Relaxed crystal structures

Ag47SbS24 (Amm2), relaxed in r2SCANh:
{"group": "Amm2", "cell": {"a": 14.323, "b": 15.165, "c": 13.829}, "sites": [["Sb", "2a", 0, 0, 0.1814], ["Ag", "2a", 0, 0, 0.7174], ["Ag", "4c", 0.3491, 0, 0.2185], ["Ag", "4c", 0.3287, 0, 0.6924], ["Ag", "4c", 0.1615, 0, 0.4455], ["Ag", "4c", 0.1674, 0, 0.9627], ["Ag", "2b", 0.5, 0, 0.4553], ["Ag", "2b", 0.5, 0, 0.9391], ["S", "2a", 0, 0, 0.3714], ["S", "2a", 0, 0, 0.9056], ["S", "4c", 0.3325, 0, 0.4039], ["S", "4c", 0.3304, 0, 0.8883], ["S", "4c", 0.1909, 0, 0.1518], ["S", "4c", 0.1611, 0, 0.637], ["S", "2b", 0.5, 0, 0.1339], ["S", "2b", 0.5, 0, 0.6498], ["Ag", "4d", 0, 0.1279, 0.0109], ["Ag", "4d", 0, 0.1284, 0.4743], ["Ag", "8f", 0.3332, 0.1238, -0.0018], ["Ag", "8f", 0.3341, 0.1268, 0.5079], ["Ag", "8f", 0.1722, 0.1297, 0.2524], ["Ag", "8f", 0.1648, 0.1243, 0.746], ["Ag", "4e", 0.5, 0.1293, 0.2404], ["Ag", "4e", 0.5, 0.1249, 0.7568], ["Ag", "4d", 0, 0.2534, 0.2952], ["Ag", "8f", 0.3325, 0.2513, 0.3075], ["Ag", "8f", 0.1678, 0.2464, 0.0565], ["Ag", "4e", 0.5, 0.2473, 0.0521], ["S", "4d", 0, 0.2655, 0.1019], ["S", "8f", 0.334, 0.2457, 0.111], ["S", "8f", 0.1648, 0.2549, 0.3597], ["S", "4e", 0.5, 0.2463, 0.3589]]}

Ag47S24I (P2/m), relaxed in r2SCANh:
{"group": "P2/m", "cell": {"a": 10.627, "b": 14.136, "c": 10.162, "beta": 94.56}, "sites": [["I", "1a", 0, 0, 0], ["Ag", "1g", 0.5, 0, 0.5], ["Ag", "2m", 0.2621, 0, 0.7432], ["Ag", "2m", 0.3346, 0, 0.0651], ["Ag", "2m", 0.8228, 0, 0.5749], ["S", "2m", 0.5129, 0, 0.2665], ["S", "2m", 0.0358, 0, 0.7428], ["Ag", "2i", 0, 0.3295, 0], ["Ag", "2l", 0.5, 0.333, 0.5], ["Ag", "4o", 0.2511, 0.3392, 0.7479], ["Ag", "4o", 0.3342, 0.3341, 0.0759], ["Ag", "4o", 0.8337, 0.3346, 0.5818], ["S", "4o", 0.523, 0.3331, 0.2673], ["S", "4o", 0.0247, 0.3333, 0.7673], ["Ag", "4o", 0.2505, 0.1667, 0.2438], ["Ag", "2j", 0.5, 0.1698, 0], ["Ag", "2k", 0, 0.1666, 0.5], ["Ag", "4o", 0.5807, 0.1662, 0.3332], ["Ag", "4o", 0.1052, 0.168, 0.8012], ["S", "4o", 0.7726, 0.1681, 0.5227], ["S", "4o", 0.2753, 0.1689, 0.0107], ["Ag", "2n", 0.251, 0.5, 0.2501], ["Ag", "1e", 0.5, 0.5, 0], ["Ag", "1f", 0, 0.5, 0.5], ["Ag", "2n", 0.5747, 0.5, 0.3328], ["Ag", "2n", 0.0795, 0.5, 0.8298], ["S", "2n", 0.7731, 0.5, 0.5164], ["S", "2n", 0.2735, 0.5, 0.0166]]}

Ag47BiS24 (Amm2), relaxed in r2SCANh:
{"group": "Amm2", "cell": {"a": 14.311, "b": 15.063, "c": 14.008}, "sites": [["Bi", "2a", 0, 0, 0.2171], ["Ag", "2a", 0, 0, 0.6936], ["Ag", "4c", 0.3454, 0, 0.2122], ["Ag", "4c", 0.3316, 0, 0.7019], ["Ag", "4c", 0.1703, 0, 0.4515], ["Ag", "4c", 0.1634, 0, 0.9546], ["Ag", "2b", 0.5, 0, 0.4634], ["Ag", "2b", 0.5, 0, 0.9412], ["S", "2a", 0, 0, 0.4082], ["S", "2a", 0, 0, 0.8861], ["S", "4c", 0.3359, 0, 0.3975], ["S", "4c", 0.3311, 0, 0.8932], ["S", "4c", 0.1882, 0, 0.1427], ["S", "4c", 0.1666, 0, 0.6418], ["S", "2b", 0.5, 0, 0.1347], ["S", "2b", 0.5, 0, 0.651], ["Ag", "4d", 0, 0.1264, -0.0098], ["Ag", "4d", 0, 0.1309, 0.5037], ["Ag", "8f", 0.3331, 0.1246, 0.0016], ["Ag", "8f", 0.3351, 0.1266, 0.5025], ["Ag", "8f", 0.1763, 0.1278, 0.2484], ["Ag", "8f", 0.1645, 0.1259, 0.7484], ["Ag", "4e", 0.5, 0.1288, 0.2408], ["Ag", "4e", 0.5, 0.1258, 0.7567], ["Ag", "4d", 0, 0.2136, 0.2963], ["Ag", "8f", 0.3325, 0.2498, 0.3071], ["Ag", "8f", 0.168, 0.2446, 0.0527], ["Ag", "4e", 0.5, 0.2484, 0.0517], ["S", "4d", 0, 0.2437, 0.1059], ["S", "8f", 0.3341, 0.2495, 0.1105], ["S", "8f", 0.1645, 0.2515, 0.3585], ["S", "4e", 0.5, 0.246, 0.3589]]}

Ag48HgS23 (Amm2), relaxed in r2SCANh:
{"group": "Amm2", "cell": {"a": 14.028, "b": 14.672, "c": 14.547}, "sites": [["Hg", "2a", 0, 0, 0.3554], ["Ag", "2a", 0, 0, 0.1688], ["Ag", "2a", 0, 0, 0.7212], ["Ag", "4c", 0.332, 0, 0.2116], ["Ag", "4c", 0.3391, 0, 0.7098], ["Ag", "4c", 0.1699, 0, 0.4798], ["Ag", "4c", 0.1713, 0, 0.9367], ["Ag", "2b", 0.5, 0, 0.4486], ["Ag", "2b", 0.5, 0, 0.9729], ["S", "2a", 0, 0, 0.8995], ["S", "4c", 0.3282, 0, 0.3953], ["S", "4c", 0.3408, 0, 0.8926], ["S", "4c", 0.177, 0, 0.1238], ["S", "4c", 0.1691, 0, 0.6619], ["S", "2b", 0.5, 0, 0.1502], ["S", "2b", 0.5, 0, 0.6377], ["Ag", "4d", 0, 0.1285, 0.0024], ["Ag", "4d", 0, 0.0928, 0.5327], ["Ag", "8f", 0.3311, 0.1256, 0.0006], ["Ag", "8f", 0.3377, 0.1269, 0.5006], ["Ag", "8f", 0.159, 0.1129, 0.2464], ["Ag", "8f", 0.1685, 0.1304, 0.7635], ["Ag", "4e", 0.5, 0.1264, 0.2546], ["Ag", "4e", 0.5, 0.1289, 0.7437], ["Ag", "4d", 0, 0.2415, 0.285], ["Ag", "8f", 0.3315, 0.2415, 0.2992], ["Ag", "8f", 0.1657, 0.2631, 0.042], ["Ag", "4e", 0.5, 0.2459, 0.0521], ["S", "4d", 0, 0.2558, 0.1063], ["S", "8f", 0.3315, 0.2495, 0.1098], ["S", "8f", 0.1637, 0.235, 0.359], ["S", "4e", 0.5, 0.253, 0.3595]]}

Ag48PbS23 (Amm2), relaxed in r2SCANh:
{"group": "Amm2", "cell": {"a": 14.119, "b": 14.753, "c": 14.44}, "sites": [["Pb", "2a", 0, 0, 0.3547], ["Ag", "2a", 0, 0, 0.1494], ["Ag", "2a", 0, 0, 0.716], ["Ag", "4c", 0.3335, 0, 0.2139], ["Ag", "4c", 0.3373, 0, 0.707], ["Ag", "4c", 0.1669, 0, 0.4613], ["Ag", "4c", 0.1694, 0, 0.9425], ["Ag", "2b", 0.5, 0, 0.4481], ["Ag", "2b", 0.5, 0, 0.9668], ["S", "2a", 0, 0, 0.8944], ["S", "4c", 0.3345, 0, 0.3965], ["S", "4c", 0.3381, 0, 0.8928], ["S", "4c", 0.1748, 0, 0.1297], ["S", "4c", 0.1693, 0, 0.654], ["S", "2b", 0.5, 0, 0.1481], ["S", "2b", 0.5, 0, 0.6401], ["Ag", "4d", 0, 0.1336, -0.0088], ["Ag", "4d", 0, 0.0925, 0.5335], ["Ag", "8f", 0.3323, 0.1254, 0.0006], ["Ag", "8f", 0.3359, 0.1257, 0.5032], ["Ag", "8f", 0.1651, 0.1182, 0.2478], ["Ag", "8f", 0.1692, 0.1264, 0.7593], ["Ag", "4e", 0.5, 0.1261, 0.254], ["Ag", "4e", 0.5, 0.1264, 0.7477], ["Ag", "4d", 0, 0.2409, 0.2863], ["Ag", "8f", 0.3322, 0.2454, 0.2996], ["Ag", "8f", 0.1668, 0.2594, 0.0443], ["Ag", "4e", 0.5, 0.2472, 0.0509], ["S", "4d", 0, 0.2548, 0.1034], ["S", "8f", 0.3321, 0.2488, 0.11], ["S", "8f", 0.1637, 0.2423, 0.3578], ["S", "4e", 0.5, 0.2524, 0.3597]]}

Ag47InS24 (Amm2), relaxed in r2SCANh:
{"group": "Amm2", "cell": {"a": 14.521, "b": 14.797, "c": 13.787}, "sites": [["In", "2a", 0, 0, 0.1713], ["Ag", "2a", 0, 0, 0.6926], ["Ag", "4c", 0.3481, 0, 0.2022], ["Ag", "4c", 0.3327, 0, 0.6926], ["Ag", "4c", 0.1655, 0, 0.4403], ["Ag", "4c", 0.1639, 0, 0.954], ["Ag", "2b", 0.5, 0, 0.4452], ["Ag", "2b", 0.5, 0, 0.9333], ["S", "2a", 0, 0, 0.3847], ["S", "2a", 0, 0, 0.8862], ["S", "4c", 0.3333, 0, 0.3934], ["S", "4c", 0.3306, 0, 0.8875], ["S", "4c", 0.1914, 0, 0.1445], ["S", "4c", 0.1665, 0, 0.6365], ["S", "2b", 0.5, 0, 0.1297], ["S", "2b", 0.5, 0, 0.6414], ["Ag", "4d", 0, 0.1304, -0.0076], ["Ag", "4d", 0, 0.1228, 0.5005], ["Ag", "8f", 0.3333, 0.1233, 0.003], ["Ag", "8f", 0.3344, 0.125, 0.5049], ["Ag", "8f", 0.1768, 0.127, 0.2539], ["Ag", "8f", 0.1663, 0.1238, 0.7507], ["Ag", "4e", 0.5, 0.1279, 0.2431], ["Ag", "4e", 0.5, 0.1257, 0.7527], ["Ag", "4d", 0, 0.2494, 0.3061], ["Ag", "8f", 0.3327, 0.2555, 0.3133], ["Ag", "8f", 0.168, 0.2515, 0.0613], ["Ag", "4e", 0.5, 0.2508, 0.0574], ["S", "4d", 0, 0.2505, 0.111], ["S", "8f", 0.334, 0.2492, 0.1154], ["S", "8f", 0.1647, 0.2523, 0.3646], ["S", "4e", 0.5, 0.2472, 0.3626]]}

Ag47InS24 (P2/m), relaxed in r2SCANh:
{"group": "P2/m", "cell": {"a": 10.032, "b": 14.26, "c": 10.443, "beta": 94.15}, "sites": [["In", "1a", 0, 0, 0], ["Ag", "1g", 0.5, 0, 0.5], ["Ag", "2m", 0.2707, 0, 0.744], ["Ag", "2m", 0.3265, 0, 0.0578], ["Ag", "2m", 0.839, 0, 0.5317], ["S", "2m", 0.4928, 0, 0.2681], ["S", "2m", 0.0324, 0, 0.7193], ["Ag", "2i", 0, 0.3302, 0], ["Ag", "2l", 0.5, 0.3346, 0.5], ["Ag", "4o", 0.2517, 0.3335, 0.7517], ["Ag", "4o", 0.3205, 0.332, 0.0747], ["Ag", "4o", 0.8213, 0.3357, 0.5757], ["S", "4o", 0.5114, 0.3324, 0.2678], ["S", "4o", 0.0141, 0.3328, 0.7705], ["Ag", "4o", 0.2478, 0.1643, 0.2424], ["Ag", "2j", 0.5, 0.1683, 0], ["Ag", "2k", 0, 0.1775, 0.5], ["Ag", "4o", 0.5664, 0.1654, 0.3364], ["Ag", "4o", 0.078, 0.1634, 0.7972], ["S", "4o", 0.76, 0.17, 0.5267], ["S", "4o", 0.2592, 0.1656, 0.0103], ["Ag", "2n", 0.251, 0.5, 0.2522], ["Ag", "1e", 0.5, 0.5, 0], ["Ag", "1f", 0, 0.5, 0.5], ["Ag", "2n", 0.5689, 0.5, 0.3191], ["Ag", "2n", 0.0752, 0.5, 0.8242], ["S", "2n", 0.7614, 0.5, 0.5161], ["S", "2n", 0.2629, 0.5, 0.0213]]}

TlAg47S24 (Amm2), relaxed in r2SCANh:
{"group": "Amm2", "cell": {"a": 14.533, "b": 14.773, "c": 13.84}, "sites": [["Tl", "2a", 0, 0, 0.174], ["Ag", "2a", 0, 0, 0.6913], ["Ag", "4c", 0.3499, 0, 0.2071], ["Ag", "4c", 0.3328, 0, 0.6927], ["Ag", "4c", 0.1665, 0, 0.4406], ["Ag", "4c", 0.1638, 0, 0.9512], ["Ag", "2b", 0.5, 0, 0.4474], ["Ag", "2b", 0.5, 0, 0.9346], ["S", "2a", 0, 0, 0.3938], ["S", "2a", 0, 0, 0.8845], ["S", "4c", 0.3337, 0, 0.3951], ["S", "4c", 0.3313, 0, 0.8867], ["S", "4c", 0.1965, 0, 0.1399], ["S", "4c", 0.1667, 0, 0.6384], ["S", "2b", 0.5, 0, 0.1296], ["S", "2b", 0.5, 0, 0.6423], ["Ag", "4d", 0, 0.132, -0.0134], ["Ag", "4d", 0, 0.1247, 0.5059], ["Ag", "8f", 0.3333, 0.1233, 0.002], ["Ag", "8f", 0.3344, 0.1255, 0.5054], ["Ag", "8f", 0.1797, 0.1257, 0.2507], ["Ag", "8f", 0.1664, 0.1249, 0.7511], ["Ag", "4e", 0.5, 0.1289, 0.2419], ["Ag", "4e", 0.5, 0.1257, 0.7534], ["Ag", "4d", 0, 0.2445, 0.3062], ["Ag", "8f", 0.333, 0.2549, 0.3127], ["Ag", "8f", 0.168, 0.2501, 0.06], ["Ag", "4e", 0.5, 0.2505, 0.0572], ["S", "4d", 0, 0.2454, 0.1116], ["S", "8f", 0.334, 0.2487, 0.115], ["S", "8f", 0.1647, 0.2496, 0.3631], ["S", "4e", 0.5, 0.247, 0.3626]]}

Ag47RhS24 (Amm2), relaxed in r2SCANh:
{"group": "Amm2", "cell": {"a": 14.13, "b": 15.133, "c": 13.852}, "sites": [["Rh", "2a", 0, 0, 0.1936], ["Ag", "2a", 0, 0, 0.7203], ["Ag", "4c", 0.334, 0, 0.2081], ["Ag", "4c", 0.3291, 0, 0.6944], ["Ag", "4c", 0.1576, 0, 0.4451], ["Ag", "4c", 0.169, 0, 0.9692], ["Ag", "2b", 0.5, 0, 0.4499], ["Ag", "2b", 0.5, 0, 0.9441], ["S", "2a", 0, 0, 0.358], ["S", "2a", 0, 0, 0.9078], ["S", "4c", 0.3311, 0, 0.399], ["S", "4c", 0.3304, 0, 0.8913], ["S", "4c", 0.1633, 0, 0.1573], ["S", "4c", 0.1606, 0, 0.6342], ["S", "2b", 0.5, 0, 0.1407], ["S", "2b", 0.5, 0, 0.6457], ["Ag", "4d", 0, 0.1239, 0.0179], ["Ag", "4d", 0, 0.1358, 0.4555], ["Ag", "8f", 0.3346, 0.1237, 0.0016], ["Ag", "8f", 0.3315, 0.1259, 0.506], ["Ag", "8f", 0.1564, 0.132, 0.255], ["Ag", "8f", 0.1674, 0.1233, 0.7437], ["Ag", "4e", 0.5, 0.1244, 0.2504], ["Ag", "4e", 0.5, 0.1247, 0.754], ["Ag", "4d", 0, 0.2654, 0.2869], ["Ag", "8f", 0.3315, 0.2459, 0.3074], ["Ag", "8f", 0.1689, 0.2428, 0.0565], ["Ag", "4e", 0.5, 0.2495, 0.0511], ["S", "4d", 0, 0.2677, 0.0965], ["S", "8f", 0.3345, 0.2472, 0.1128], ["S", "8f", 0.1643, 0.259, 0.361], ["S", "4e", 0.5, 0.2486, 0.3599]]}

Ag31CuS16 (Amm2), relaxed in HSEsol:
{"group": "Amm2", "cell": {"a": 15.115, "b": 9.173, "c": 14.03}, "sites": [["Cu", "2a", 0, 0, 0.2155], ["Ag", "2a", 0, 0, 0.7044], ["Ag", "4d", 0, 0.2483, 0.4638], ["S", "2a", 0, 0, 0.3875], ["S", "2a", 0, 0, 0.8939], ["S", "4d", 0, 0.2305, 0.1505], ["Ag", "2b", 0.5, 0, 0.2158], ["Ag", "2b", 0.5, 0, 0.7091], ["Ag", "4e", 0.5, 0.2512, 0.4614], ["S", "2b", 0.5, 0, 0.4005], ["S", "2b", 0.5, 0, 0.896], ["S", "4e", 0.5, 0.2487, 0.1469], ["Ag", "4c", 0.1241, 0, -0.0002], ["Ag", "4c", 0.1247, 0, 0.4925], ["Ag", "8f", 0.1239, 0.2452, 0.254], ["Ag", "4c", 0.3746, 0, -0.0001], ["Ag", "4c", 0.3736, 0, 0.5031], ["Ag", "8f", 0.375, 0.2513, 0.2503], ["Ag", "4c", 0.252, 0, 0.29], ["Ag", "4c", 0.2464, 0, 0.7882], ["Ag", "8f", 0.2491, 0.2495, 0.0402], ["S", "4c", 0.2496, 0, 0.1042], ["S", "4c", 0.245, 0, 0.6028], ["S", "8f", 0.2509, 0.2507, 0.3547]]}

TlAg31S16 (Imm2), relaxed in r2SCANh:
{"group": "Imm2", "cell": {"a": 9.609, "b": 14.807, "c": 14.08}, "sites": [["Tl", "2a", 0, 0, 0.172], ["Ag", "2a", 0, 0, 0.6904], ["Ag", "2b", 0.5, 0, 0.2544], ["Ag", "2b", 0.5, 0, 0.7042], ["Ag", "4c", 0.2423, 0, 0.4486], ["Ag", "4c", 0.2463, 0, 0.951], ["S", "2a", 0, 0, 0.3873], ["S", "2a", 0, 0, 0.8817], ["S", "2b", 0.5, 0, 0.4278], ["S", "2b", 0.5, 0, 0.8891], ["S", "4c", 0.3031, 0, 0.135], ["S", "4c", 0.251, 0, 0.6433], ["Ag", "4d", 0, 0.1299, -0.0156], ["Ag", "4d", 0, 0.1237, 0.4979], ["Ag", "4d", 0.5, 0.1223, 0.0044], ["Ag", "4d", 0.5, 0.1297, 0.529], ["Ag", "8e", 0.2686, 0.1272, 0.2421], ["Ag", "8e", 0.2529, 0.1255, 0.7531], ["Ag", "4d", 0, 0.2493, 0.3145], ["Ag", "4d", 0.5, 0.2561, 0.2981], ["Ag", "8e", 0.2485, 0.2451, 0.0532], ["S", "4d", 0, 0.2324, 0.1175], ["S", "4d", 0.5, 0.2535, 0.1082], ["S", "8e", 0.2518, 0.2465, 0.3599]]}

TlAg47S24 (P2/m), relaxed in r2SCANh:
{"group": "P2/m", "cell": {"a": 10.023, "b": 14.249, "c": 10.478, "beta": 94.27}, "sites": [["Tl", "1a", 0, 0, 0], ["Ag", "1g", 0.5, 0, 0.5], ["Ag", "2m", 0.2724, 0, 0.7433], ["Ag", "2m", 0.3343, 0, 0.0542], ["Ag", "2m", 0.8331, 0, 0.5334], ["S", "2m", 0.4913, 0, 0.269], ["S", "2m", 0.0343, 0, 0.7141], ["Ag", "2i", 0, 0.33, 0], ["Ag", "2l", 0.5, 0.3348, 0.5], ["Ag", "4o", 0.2534, 0.3339, 0.7528], ["Ag", "4o", 0.3183, 0.3314, 0.075], ["Ag", "4o", 0.823, 0.3362, 0.5776], ["S", "4o", 0.51, 0.3324, 0.2682], ["S", "4o", 0.0155, 0.3327, 0.7716], ["Ag", "4o", 0.247, 0.1635, 0.2406], ["Ag", "2j", 0.5, 0.1695, 0], ["Ag", "2k", 0, 0.177, 0.5], ["Ag", "4o", 0.5666, 0.1656, 0.3384], ["Ag", "4o", 0.0812, 0.1633, 0.7905], ["S", "4o", 0.7599, 0.1706, 0.5289], ["S", "4o", 0.2586, 0.1649, 0.0091], ["Ag", "2n", 0.252, 0.5, 0.2527], ["Ag", "1e", 0.5, 0.5, 0], ["Ag", "1f", 0, 0.5, 0.5], ["Ag", "2n", 0.5689, 0.5, 0.3194], ["Ag", "2n", 0.0771, 0.5, 0.8235], ["S", "2n", 0.7612, 0.5, 0.5162], ["S", "2n", 0.263, 0.5, 0.0224]]}

TlAg47S24 (Pm), relaxed in r2SCANh:
{"group": "Pm", "cell": {"a": 10.095, "b": 14.525, "c": 10.154, "beta": 93.75}, "sites": [["Tl", "1a", 0.3106, 0, 1.0332], ["Ag", "1a", -0.0166, 0, -0.0101], ["Ag", "1a", 0.5055, 0, 0.5003], ["Ag", "1a", 0.2418, 0, 0.7209], ["Ag", "1a", 0.7545, 0, 0.2505], ["Ag", "1a", 0.6759, 0, 0.9312], ["Ag", "1a", 0.8147, 0, 0.5626], ["Ag", "1a", 0.1854, 0, 0.4198], ["S", "1a", 0.5171, 0, 0.2642], ["S", "1a", 0.4815, 0, 0.735], ["S", "1a", 0.0079, 0, 0.7558], ["S", "1a", 0.9908, 0, 0.2268], ["Ag", "2c", 0.0029, 0.333, -0.0017], ["Ag", "2c", 0.5017, 0.3345, 0.504], ["Ag", "2c", 0.2472, 0.3331, 0.7496], ["Ag", "2c", 0.7518, 0.3345, 0.2525], ["Ag", "2c", 0.3268, 0.3497, 0.0813], ["Ag", "2c", 0.6923, 0.333, 0.9292], ["Ag", "2c", 0.8152, 0.3329, 0.5654], ["Ag", "2c", 0.1804, 0.3329, 0.4372], ["S", "2c", 0.5157, 0.3336, 0.2687], ["S", "2c", 0.4861, 0.334, 0.739], ["S", "2c", 0.0086, 0.3312, 0.7599], ["S", "2c", 0.9877, 0.3341, 0.2358], ["Ag", "2c", 0.2476, 0.1766, 0.2491], ["Ag", "2c", 0.7491, 0.1664, 0.7481], ["Ag", "2c", 0.4985, 0.1827, -0.0027], ["Ag", "2c", -0.002, 0.1665, 0.4973], ["Ag", "2c", 0.5636, 0.1664, 0.3124], ["Ag", "2c", 0.4332, 0.1681, 0.6817], ["Ag", "2c", 0.0746, 0.1637, 0.823], ["Ag", "2c", 0.9317, 0.1679, 0.1814], ["S", "2c", 0.7602, 0.1667, 0.5109], ["S", "2c", 0.2359, 0.1647, 0.4849], ["S", "2c", 0.2605, 0.1959, 0.0139], ["S", "2c", 0.7348, 0.1647, 0.9849], ["Ag", "1b", 0.2344, 0.5, 0.2445], ["Ag", "1b", 0.749, 0.5, 0.751], ["Ag", "1b", 0.4913, 0.5, 0.986], ["Ag", "1b", 0.0011, 0.5, 0.5001], ["Ag", "1b", 0.5696, 0.5, 0.3194], ["Ag", "1b", 0.4293, 0.5, 0.6804], ["Ag", "1b", 0.0569, 0.5, 0.8066], ["Ag", "1b", 0.9271, 0.5, 0.1793], ["S", "1b", 0.7639, 0.5, 0.5148], ["S", "1b", 0.2381, 0.5, 0.4827], ["S", "1b", 0.25, 0.5, 0.0038], ["S", "1b", 0.7306, 0.5, 0.987]]}
